Relaxed point defects in GeSi4C5 (P21)

Each is one defect in a periodic cell, named by the atoms that it adds and removes. Nearby atoms may have rearranged, and its site needn't be the most stable one. Unless it was free, the lattice is the bulk crystal's, which may come from another functional.

One C vacancy (C89Ge18Si72, charge +2), relaxed in r2SCAN+rVV10:
179
Lattice="8.0522 -5.096 7.7495 -8.0533 -5.096 7.7499 -8.0522 -10.192 -7.7495" pbc="T T T"
C -9.021 -10.848 -6.189
Ge -7.167 -10.195 -6.186
C -6.235 -10.851 -4.581
Si -6.263 -7.631 -4.645
C -7.183 -8.303 -3.167
Si -8.954 -12.743 -3.113
Si -3.573 -12.746 -3.108
C -8.938 -10.843 -3.102
C -3.566 -10.839 -3.113
Si -7.161 -10.192 -3.087
Si -3.563 -7.641 -3.108
C -3.568 -5.743 -3.11
C -4.395 -13.397 -1.553
Si -9.814 -10.196 -1.564
Si -4.45 -10.192 -1.57
C -4.397 -8.301 -1.566
Si -4.451 -5.092 -1.565
C -9.787 -13.405 -1.53
Ge -11.641 -12.737 -1.518
Ge -6.255 -12.734 -1.544
C -6.249 -10.745 -1.54
Ge -6.257 -7.634 -1.546
C -8.917 -10.852 -0.061
C -3.549 -10.85 -0.067
C -3.55 -5.754 -0.065
Si -7.159 -15.289 0.008
Si -1.799 -15.29 0.007
Si -8.924 -12.732 -0.004
Si -3.571 -12.736 -0.001
Si -7.16 -10.188 0.007
Si -1.798 -10.186 0.007
Si -3.568 -7.64 -0.007
Si -1.798 -5.094 0.006
C -7.184 -13.402 0.069
C -1.812 -13.401 0.069
C -7.186 -8.304 0.064
C -1.815 -8.303 0.064
C -1.817 -3.207 0.071
Ge -9.829 -15.291 1.548
C -9.856 -13.303 1.531
C -4.482 -13.294 1.545
C 0.913 -13.302 1.537
Ge -9.832 -10.176 1.548
Ge -4.478 -10.185 1.549
C -4.485 -8.197 1.537
C 0.884 -8.192 1.543
Ge -4.481 -5.092 1.548
C 0.881 -3.096 1.549
C -11.701 -15.926 1.561
C -6.337 -15.947 1.56
Ge -4.478 -15.283 1.552
Si -6.281 -12.739 1.572
Si -0.926 -12.734 1.57
C -6.338 -10.85 1.556
C -11.712 -10.844 1.555
C -0.968 -10.85 1.559
Ge 0.882 -10.172 1.566
Si -6.286 -7.644 1.571
Si -0.92 -7.641 1.572
C -6.34 -5.754 1.557
C -0.972 -5.751 1.56
Ge 0.888 -5.093 1.553
Si -0.922 -2.55 1.576
Si -11.588 -12.683 1.658
Si -12.538 -15.3 3.127
Si -7.161 -15.294 3.112
Si -1.793 -15.296 3.122
C -12.542 -13.394 3.081
C -7.169 -13.391 3.107
C -1.79 -13.393 3.108
Si -8.936 -12.734 3.11
Si -3.572 -12.739 3.095
Si -7.159 -10.198 3.114
Si -1.796 -10.197 3.122
C -7.171 -8.295 3.108
C -1.801 -8.293 3.109
Si -8.945 -7.644 3.099
Si -3.575 -7.645 3.089
Si 1.792 -7.639 3.1
Si -1.795 -5.105 3.119
C -1.803 -3.199 3.118
Si 1.785 -2.552 3.107
Si -3.569 -2.544 3.11
C -8.919 -15.947 3.165
C -3.549 -15.946 3.172
C -8.92 -10.851 3.163
C -3.55 -10.851 3.164
C 1.817 -10.847 3.167
C -3.553 -5.753 3.167
C 1.816 -5.75 3.169
Si -6.264 -17.836 4.624
C -6.254 -15.938 4.64
C -9.869 -13.398 4.586
C -4.497 -13.403 4.587
Si -6.255 -12.744 4.633
Si -0.888 -12.746 4.636
C -6.252 -10.842 4.638
C -0.883 -10.843 4.642
C -9.871 -8.301 4.589
C -4.503 -8.3 4.581
C 0.868 -8.3 4.588
Si -6.262 -7.656 4.628
Si -0.888 -7.652 4.631
Si 4.479 -7.649 4.642
C -6.255 -5.749 4.64
C -0.885 -5.746 4.645
C 4.484 -5.744 4.643
Si -4.488 -5.103 4.643
C -4.51 -3.213 4.621
C 0.855 -3.207 4.599
Si -9.845 -15.287 4.653
Si -4.482 -15.291 4.654
Si -9.844 -10.188 4.656
Si -4.478 -10.195 4.651
Si 0.889 -10.188 4.662
Si 0.892 -5.098 4.661
C -7.067 -18.501 6.192
Ge -8.96 -17.823 6.205
C -3.576 -15.854 6.225
C -8.934 -15.839 6.208
Si -7.139 -15.277 6.164
C -7.079 -13.395 6.193
C -1.716 -13.403 6.194
Ge -8.941 -12.729 6.206
Ge -3.572 -12.731 6.201
C -8.934 -10.742 6.207
C -3.568 -10.742 6.208
C 1.803 -10.744 6.207
Si -7.134 -10.191 6.176
Si -1.765 -10.196 6.179
C -7.081 -8.295 6.194
C -1.708 -8.3 6.195
C 3.657 -8.299 6.202
Ge -3.568 -7.674 6.193
Ge -8.946 -7.64 6.205
Ge 1.796 -7.639 6.204
C -3.561 -5.643 6.197
C 1.803 -5.649 6.212
Si -7.143 -5.104 6.164
Si -1.751 -5.103 6.182
Si 3.603 -5.097 6.182
Si -6.368 -17.775 7.728
C -6.235 -15.939 7.688
Si -6.256 -12.733 7.746
Si -0.885 -12.737 7.744
C -0.867 -10.852 7.684
C -6.238 -10.847 7.685
Si -6.264 -7.665 7.75
Si -0.879 -7.649 7.748
C -0.864 -5.76 7.687
C 4.502 -5.755 7.689
C -6.244 -5.738 7.686
Si -4.473 -5.299 7.738
Si -4.483 -15.268 7.757
C -4.502 -13.396 7.818
Si -4.484 -10.197 7.755
Si 0.887 -10.193 7.755
C -4.503 -8.299 7.819
C 0.871 -8.306 7.819
Si 4.482 -7.642 7.756
C -1.804 -13.291 9.292
Si -3.603 -12.735 9.326
C -3.658 -10.845 9.308
Ge -1.795 -10.19 9.297
C -1.802 -8.194 9.295
C 3.566 -8.197 9.312
Si -3.599 -7.666 9.331
Si 1.767 -7.645 9.325
Si -0.89 -7.646 10.849
Si -4.488 -15.283 10.882
C -4.484 -13.387 10.863
C -0.869 -10.85 10.914
Si -4.48 -10.2 10.871
Si 0.887 -10.203 10.861
C -4.486 -8.288 10.867
C 0.883 -8.297 10.863
C -1.813 -8.304 12.339
Si -1.795 -10.196 12.403
C -0.882 -10.744 13.959
